Relaxed structures: Ca2BiSb2

In Ca2BiSb2, a fraction x of the Ca atoms was replaced by Eu. Every composition used one cell of 10 atoms with 4 of these sites, and the atoms and the lattice relaxed.

Ca2BiSb2 (C2/m), relaxed in PBEsol (VASP):
{"group": "C2/m", "cell": {"a": 9.856, "b": 7.674, "c": 4.348, "beta": 116.17}, "sites": [["Bi", "2c", 0, 0, 0.5], ["Ca", "4i", 0.2189, 0.5, 0.7193], ["Sb", "4g", 0, 0.3002, 0]]}
